Relaxed surfaces of Mg2CdO3 (P-3m1)

Miller indices refer to the conventional cell with roughly a = 3.1 Å, c = 7.7 Å. A slab's termination, or an adsorbate's site, needn't be the most stable one. Unless it was free, the lattice is the bulk crystal's, which may come from another functional.

A (10-12) slab with OH added as an adsorbate (Cd8HMg16O25, net moment 1 μB), relaxed in r2SCAN with the first 24 atoms held:
50
Lattice="6.1595 0 0 0 9.3696 0 0 0 21.2018" pbc="T T F"
O 1.54 4.626 5.923
O 4.62 4.626 5.923
Cd 0 6.389 5.926
Cd 3.08 6.389 5.926
O 1.54 1.642 6.134
O 4.62 1.642 6.134
Mg 0 3.126 6.126
Mg 3.08 3.126 6.126
O 1.54 8.087 6.109
O 4.62 8.087 6.109
Mg 0 0.165 6.205
Mg 3.08 0.165 6.205
O 0 3.078 8.18
O 3.08 3.078 8.18
Cd 1.54 4.844 8.217
Cd 4.62 4.844 8.217
O 0 0.124 8.276
O 3.08 0.124 8.276
Mg 1.54 1.628 8.266
Mg 4.62 1.628 8.266
O 0 6.569 8.33
O 3.08 6.569 8.33
Mg 1.54 7.995 8.277
Mg 4.62 7.995 8.277
Mg 0 0.121 10.436
Mg 3.08 0.126 10.434
O 1.535 1.55 10.39
O 4.624 1.55 10.39
Mg 0 6.487 10.429
Mg 3.079 6.5 10.416
O 1.549 7.977 10.406
O 4.61 7.977 10.406
Cd 3.08 3.241 10.52
Cd 0 3.251 10.47
O 1.534 5.021 10.52
O 4.624 5.021 10.52
Mg 1.529 7.964 12.476
Mg 4.63 7.964 12.476
O 0 9.345 12.515
O 3.08 0.006 12.589
Mg 1.59 5.037 12.566
Mg 4.569 5.037 12.566
O 0 6.473 12.553
O 3.079 6.483 12.551
O 6.158 3.68 12.72
O 3.078 3.501 12.798
Cd 1.551 1.669 12.91
Cd 4.607 1.669 12.911
O 6.159 2.092 14.519
H 0 2.975 14.901

A (10-12) slab with OH added as an adsorbate (Cd8HMg16O25, net moment 1 μB), relaxed in r2SCAN with the first 24 atoms held:
50
Lattice="6.1595 0 0 0 9.3696 0 0 0 21.2018" pbc="T T F"
O 1.54 4.626 5.923
O 4.62 4.626 5.923
Cd 0 6.389 5.926
Cd 3.08 6.389 5.926
O 1.54 1.642 6.134
O 4.62 1.642 6.134
Mg 0 3.126 6.126
Mg 3.08 3.126 6.126
O 1.54 8.087 6.109
O 4.62 8.087 6.109
Mg 0 0.165 6.205
Mg 3.08 0.165 6.205
O 0 3.078 8.18
O 3.08 3.078 8.18
Cd 1.54 4.844 8.217
Cd 4.62 4.844 8.217
O 0 0.124 8.276
O 3.08 0.124 8.276
Mg 1.54 1.628 8.266
Mg 4.62 1.628 8.266
O 0 6.569 8.33
O 3.08 6.569 8.33
Mg 1.54 7.995 8.277
Mg 4.62 7.995 8.277
Mg 0.015 0.113 10.427
Mg 3.074 0.104 10.44
O 1.545 1.536 10.378
O 4.625 1.543 10.385
Mg 0.006 6.483 10.44
Mg 3.058 6.487 10.386
O 1.545 7.979 10.444
O 4.61 7.994 10.407
Cd 0.015 3.267 10.488
Cd 3.073 3.272 10.499
O 4.603 5.022 10.502
O 1.546 5.03 10.551
Mg 4.687 4.93 12.549
O 3.232 6.441 12.49
O 6.094 6.466 12.479
Mg 4.671 7.977 12.466
O 0.007 0.033 12.605
Mg 1.503 7.93 12.631
O 3.088 9.366 12.61
Mg 1.519 5.002 12.711
Cd 1.561 1.719 12.78
Cd 4.621 1.716 12.787
O 0.019 3.475 12.792
O 3.104 3.484 12.8
O 1.89 6.514 14.209
H 2.664 6.53 14.781

A (10-12) slab with OH added as an adsorbate (Cd8HMg16O25, net moment 1 μB), relaxed in r2SCAN with the first 24 atoms held:
50
Lattice="6.1595 0 0 0 9.3696 0 0 0 21.2018" pbc="T T F"
O 1.54 4.626 5.923
O 4.62 4.626 5.923
Cd 0 6.389 5.926
Cd 3.08 6.389 5.926
O 1.54 1.642 6.134
O 4.62 1.642 6.134
Mg 0 3.126 6.126
Mg 3.08 3.126 6.126
O 1.54 8.087 6.109
O 4.62 8.087 6.109
Mg 0 0.165 6.205
Mg 3.08 0.165 6.205
O 0 3.078 8.18
O 3.08 3.078 8.18
Cd 1.54 4.844 8.217
Cd 4.62 4.844 8.217
O 0 0.124 8.276
O 3.08 0.124 8.276
Mg 1.54 1.628 8.266
Mg 4.62 1.628 8.266
O 0 6.569 8.33
O 3.08 6.569 8.33
Mg 1.54 7.995 8.277
Mg 4.62 7.995 8.277
Mg 0.005 0.12 10.43
Mg 3.063 0.11 10.378
O 1.545 1.544 10.385
O 4.606 1.543 10.36
Mg 0.017 6.487 10.44
O 1.547 7.991 10.445
O 4.612 7.98 10.412
Cd 0.012 3.266 10.487
Cd 3.073 3.264 10.492
O 1.546 5.033 10.526
O 4.627 5.025 10.526
Mg 3.074 6.492 10.452
O 3.214 0.054 12.544
O 6.111 0.057 12.499
Mg 4.668 7.918 12.469
Mg 1.551 4.988 12.584
Mg 4.625 4.992 12.583
O 0.004 6.469 12.573
O 3.098 6.468 12.577
Mg 1.513 7.95 12.629
Cd 4.671 1.787 12.756
O 0.017 3.515 12.793
O 3.079 3.466 12.794
Cd 1.527 1.707 12.887
O 1.914 9.105 14.332
H 2.737 8.994 14.821

A (10-12) slab with OH added as an adsorbate (Cd8HMg16O25, net moment 1 μB), relaxed in r2SCAN with the first 24 atoms held:
50
Lattice="6.1595 0 0 0 9.3696 0 0 0 21.2018" pbc="T T F"
O 1.54 4.626 5.923
O 4.62 4.626 5.923
Cd 0 6.389 5.926
Cd 3.08 6.389 5.926
O 1.54 1.642 6.134
O 4.62 1.642 6.134
Mg 0 3.126 6.126
Mg 3.08 3.126 6.126
O 1.54 8.087 6.109
O 4.62 8.087 6.109
Mg 0 0.165 6.205
Mg 3.08 0.165 6.205
O 0 3.078 8.18
O 3.08 3.078 8.18
Cd 1.54 4.844 8.217
Cd 4.62 4.844 8.217
O 0 0.124 8.276
O 3.08 0.124 8.276
Mg 1.54 1.628 8.266
Mg 4.62 1.628 8.266
O 0 6.569 8.33
O 3.08 6.569 8.33
Mg 1.54 7.995 8.277
Mg 4.62 7.995 8.277
Mg 0.001 0.115 10.425
O 1.551 1.547 10.36
O 4.608 1.547 10.36
Mg 0 6.51 10.396
Mg 3.08 0.097 10.45
Cd 0 3.257 10.488
Cd 3.08 3.257 10.464
O 1.536 5.033 10.529
O 4.623 5.033 10.529
Mg 3.08 6.509 10.476
O 1.538 7.974 10.454
O 4.62 7.975 10.454
O 6.159 0.097 12.476
O 0 6.33 12.505
O 3.079 0.016 12.632
Mg 1.585 4.923 12.571
Mg 4.576 4.922 12.571
O 3.079 6.439 12.615
Mg 1.523 7.973 12.636
Mg 4.637 7.974 12.636
Cd 1.538 1.714 12.771
Cd 4.62 1.714 12.771
O 0 3.487 12.792
O 3.08 3.463 12.776
O 0.001 7.602 14.254
H 0.001 6.818 14.816

A (10-12) slab with OH added as an adsorbate (Cd8HMg16O25, net moment 1 μB), relaxed in HSE06+D4 with the first 24 atoms held:
50
Lattice="6.1595 0 0 0 9.3696 0 0 0 21.2018" pbc="T T F"
O 1.54 4.626 5.923
O 4.62 4.626 5.923
Cd 0 6.389 5.926
Cd 3.08 6.389 5.926
O 1.54 1.642 6.134
O 4.62 1.642 6.134
Mg 0 3.126 6.126
Mg 3.08 3.126 6.126
O 1.54 8.087 6.109
O 4.62 8.087 6.109
Mg 0 0.165 6.205
Mg 3.08 0.165 6.205
O 0 3.078 8.18
O 3.08 3.078 8.18
Cd 1.54 4.844 8.217
Cd 4.62 4.844 8.217
O 0 0.124 8.276
O 3.08 0.124 8.276
Mg 1.54 1.628 8.266
Mg 4.62 1.628 8.266
O 0 6.569 8.33
O 3.08 6.569 8.33
Mg 1.54 7.995 8.277
Mg 4.62 7.995 8.277
Mg 0 0.116 10.406
Mg 3.08 0.119 10.403
O 1.535 1.55 10.377
O 4.624 1.55 10.377
Cd 0 3.243 10.443
Mg 0 6.482 10.404
Mg 3.079 6.497 10.388
O 1.55 7.974 10.378
O 4.609 7.975 10.378
Cd 3.08 3.24 10.49
O 1.533 5.014 10.492
O 4.625 5.014 10.492
Mg 1.524 7.957 12.425
Mg 4.635 7.957 12.425
Mg 1.597 5.043 12.518
Mg 4.561 5.043 12.518
O 0 6.473 12.506
O 3.079 6.479 12.509
O 0 9.34 12.469
O 3.08 9.364 12.547
O 3.078 3.491 12.745
O 6.158 3.713 12.693
Cd 1.562 1.645 12.848
Cd 4.597 1.645 12.849
O 6.159 2.126 14.401
H 0 2.996 14.804

A (10-12) slab with OH added as an adsorbate (Cd8HMg16O25, net moment 1 μB), relaxed in HSE06+D4 with the first 24 atoms held:
50
Lattice="6.1595 0 0 0 9.3696 0 0 0 21.2018" pbc="T T F"
O 1.54 4.626 5.923
O 4.62 4.626 5.923
Cd 0 6.389 5.926
Cd 3.08 6.389 5.926
O 1.54 1.642 6.134
O 4.62 1.642 6.134
Mg 0 3.126 6.126
Mg 3.08 3.126 6.126
O 1.54 8.087 6.109
O 4.62 8.087 6.109
Mg 0 0.165 6.205
Mg 3.08 0.165 6.205
O 0 3.078 8.18
O 3.08 3.078 8.18
Cd 1.54 4.844 8.217
Cd 4.62 4.844 8.217
O 0 0.124 8.276
O 3.08 0.124 8.276
Mg 1.54 1.628 8.266
Mg 4.62 1.628 8.266
O 0 6.569 8.33
O 3.08 6.569 8.33
Mg 1.54 7.995 8.277
Mg 4.62 7.995 8.277
Mg 0.012 0.11 10.401
Mg 3.074 0.101 10.414
O 1.543 1.536 10.36
O 4.624 1.543 10.365
Mg 0.003 6.479 10.415
Mg 3.057 6.484 10.367
O 1.545 7.974 10.425
O 4.609 7.993 10.383
Cd 0.014 3.264 10.459
Cd 3.072 3.27 10.471
O 1.546 5.026 10.525
O 4.603 5.014 10.472
O 6.088 6.46 12.441
Mg 4.669 7.976 12.421
Mg 4.685 4.923 12.501
O 3.235 6.438 12.455
O 0.004 0.03 12.567
Mg 1.497 7.93 12.576
O 3.085 9.365 12.572
Cd 1.558 1.708 12.729
Cd 4.618 1.707 12.734
O 0.014 3.465 12.743
Mg 1.505 4.988 12.656
O 3.1 3.471 12.751
O 1.911 6.495 14.134
H 2.686 6.508 14.7
